Relaxed crystal structures

PtHg2 (P4/mmm), relaxed in r2SCAN:
{"group": "P4/mmm", "cell": {"a": 4.765, "c": 2.951}, "sites": [["Pt", "1a", 0, 0, 0], ["Hg", "2e", 0, 0.5, 0.5]]}

Pt3PbSb2 (Cmcm), relaxed in r2SCAN:
{"group": "Cmcm", "cell": {"a": 4.199, "b": 22.105, "c": 5.524}, "sites": [["Pt", "4a", 0, 0, 0], ["Pt", "8f", 0, 0.3299, -0.0027], ["Pb", "4c", 0, 0.442, 0.25], ["Sb", "4c", 0, 0.1102, 0.25], ["Sb", "4c", 0, 0.7792, 0.25]]}

Pt2PbSb (Pmmn), relaxed in PBEsol:
{"group": "Pmmn", "origin": 2, "cell": {"a": 4.24, "b": 5.474, "c": 7.319}, "sites": [["Pt", "4e", 0.25, -0.0004, 0.7676], ["Sb", "2a", 0.25, 0.25, 0.0879], ["Pb", "2b", 0.25, 0.75, 0.4195]]}

Pt3BiSb2 (Cmcm), relaxed in PBEsol:
{"group": "Cmcm", "cell": {"a": 4.218, "b": 22.077, "c": 5.485}, "sites": [["Pt", "4a", 0, 0, 0], ["Pt", "8f", 0, 0.3414, -0.0005], ["Sb", "4c", 0, 0.4473, 0.25], ["Sb", "4c", 0, 0.1095, 0.25], ["Bi", "4c", 0, 0.7768, 0.25]]}

Pt3Bi2Sb (Cmcm), relaxed in PBEsol:
{"group": "Cmcm", "cell": {"a": 4.297, "b": 22.334, "c": 5.489}, "sites": [["Pt", "4a", 0, 0, 0], ["Pt", "8f", 0, 0.3376, 0.0032], ["Sb", "4c", 0, 0.4464, 0.25], ["Bi", "4c", 0, 0.1107, 0.25], ["Bi", "4c", 0, 0.7761, 0.25]]}
